Relaxed crystal structures

RbFe3Te3 (P21/m), relaxed in r2SCAN:
{"group": "P2_1/m", "cell": {"a": 9.884, "b": 4.341, "c": 9.983, "beta": 119.42}, "sites": [["Rb", "2e", 0.1832, 0.25, 0.3402], ["Fe", "2e", 0.3374, 0.25, 0.8236], ["Fe", "2e", 0.4812, 0.25, 0.1034], ["Fe", "2e", 0.6867, 0.25, 0.0357], ["Te", "2e", 0.1452, 0.25, 0.9492], ["Te", "2e", 0.5451, 0.25, 0.7257], ["Te", "2e", 0.8054, 0.25, 0.3468]]}

Ti7Fe17Si8 (Fm-3m), relaxed in r2SCAN:
{"group": "Fm-3m", "cell": {"a": 11.264}, "sites": [["Fe", "4a", 0, 0, 0], ["Ti", "4b", 0.5, 0.5, 0.5], ["Ti", "24d", 0, 0.25, 0.25], ["Fe", "32f", 0.1238, 0.1238, 0.1238], ["Fe", "32f", 0.3751, 0.3751, 0.3751], ["Si", "24e", 0.2495, 0, 0], ["Si", "8c", 0.25, 0.25, 0.25]]}

Ti7MnFe16Si8 (Fm-3m), relaxed in r2SCAN:
{"group": "Fm-3m", "cell": {"a": 11.266}, "sites": [["Mn", "4a", 0, 0, 0], ["Ti", "4b", 0.5, 0.5, 0.5], ["Ti", "24d", 0, 0.25, 0.25], ["Fe", "32f", 0.1239, 0.1239, 0.1239], ["Fe", "32f", 0.3751, 0.3751, 0.3751], ["Si", "24e", 0.2493, 0, 0], ["Si", "8c", 0.25, 0.25, 0.25]]}

VFeSb (F-43m), relaxed in r2SCAN:
{"group": "F-43m", "cell": {"a": 5.752}, "sites": [["V", "4a", 0, 0, 0], ["Fe", "4c", 0.25, 0.25, 0.25], ["Sb", "4b", 0.5, 0.5, 0.5]]}

Ta6WMnFe8Sb8 (F-43m), relaxed in r2SCAN:
{"group": "F-43m", "cell": {"a": 11.805}, "sites": [["Mn", "4a", 0, 0, 0], ["W", "4b", 0.5, 0.5, 0.5], ["Ta", "24g", 0.0009, 0.25, 0.25], ["Fe", "16e", 0.127, 0.127, 0.127], ["Fe", "16e", 0.6227, 0.6227, 0.6227], ["Sb", "24f", 0.2479, 0, 0], ["Sb", "4c", 0.25, 0.25, 0.25], ["Sb", "4d", 0.75, 0.75, 0.75]]}

Ta7MnFe8Sb7Te (F-43m), relaxed in r2SCAN:
{"group": "F-43m", "cell": {"a": 11.829}, "sites": [["Mn", "4a", 0, 0, 0], ["Ta", "4b", 0.5, 0.5, 0.5], ["Ta", "24g", 0.0015, 0.25, 0.25], ["Fe", "16e", 0.127, 0.127, 0.127], ["Fe", "16e", 0.6261, 0.6261, 0.6261], ["Sb", "24f", 0.2479, 0, 0], ["Sb", "4c", 0.25, 0.25, 0.25], ["Te", "4d", 0.75, 0.75, 0.75]]}

Ti7MnFe16Si8 (R3m), relaxed in r2SCAN:
{"group": "R3m", "cell": {"a": 7.967, "c": 19.528}, "sites": [["Fe", "3a", 0, 0, 0], ["Ti", "3a", 0, 0, 0.5002], ["Ti", "9b", 0.5002, 0.4998, 0.0002], ["Ti", "9b", 0.5004, 0.4996, 0.5002], ["Mn", "3a", 0, 0, 0.1214], ["Fe", "3a", 0, 0, 0.625], ["Fe", "9b", 0.4998, 0.5002, 0.1252], ["Fe", "9b", 0.4976, 0.5024, 0.626], ["Si", "3a", 0, 0, 0.2502], ["Si", "3a", 0, 0, 0.7503], ["Si", "9b", 0.5002, 0.4998, 0.2503], ["Si", "9b", 0.5, 0.5, 0.7502], ["Fe", "3a", 0, 0, 0.3752], ["Fe", "3a", 0, 0, 0.8766], ["Fe", "9b", 0.5015, 0.4985, 0.3747], ["Fe", "9b", 0.5003, 0.4997, 0.8755]]}

Ti7MnFe16Si8 (I4mm), relaxed in r2SCAN:
{"group": "I4mm", "cell": {"a": 7.977, "c": 11.272}, "sites": [["Si", "2a", 0, 0, 0], ["Ti", "2a", 0, 0, 0.4987], ["Ti", "4b", 0, 0.5, -0.002], ["Ti", "8c", 0.2512, 0.2512, 0.2484], ["Mn", "2a", 0, 0, 0.2458], ["Si", "2a", 0, 0, 0.748], ["Si", "4b", 0, 0.5, 0.2484], ["Si", "8c", 0.2509, 0.2509, -0.0022], ["Fe", "8d", 0.2459, 0, 0.1194], ["Fe", "8d", 0.2507, 0, 0.374], ["Fe", "8d", 0.2502, 0, 0.6232], ["Fe", "8d", 0.2444, 0, 0.8759]]}
